Relaxed structures from a DFT study of gaseous TiH2F; name: fluorodihydridotitanium

They can include metastable forms and fragments. An ion may have rearranged or come apart. Learned potentials proposed many of the starting structures.

The neutral form of TiH2F (1 F, 2 H and 1 Ti atoms, doublet), relaxed in ωB97X-D3(BJ):
4
pbc="F F F"
Ti -0.008 -0.003 0.001
H 0.385 1.031 -1.334
H 1.227 -0.271 1.19
F -1.604 -0.757 0.143

The cation of TiH2F (1 F, 2 H and 1 Ti atoms, charge +1, triplet), relaxed in ωB97X-D3(BJ):
4
pbc="F F F"
Ti -0.836 0.054 0.421
H 1.079 -0.781 0.142
H 1.267 -0.097 0.436
F -1.51 0.825 -0.999

The anion of TiH2F (1 F, 2 H and 1 Ti atoms, charge -1, triplet), relaxed in ωB97X-D3(BJ):
4
pbc="F F F"
Ti -0.029 -0.012 0.004
H 0.398 1.099 -1.434
H 1.341 -0.26 1.246
F -1.71 -0.827 0.184
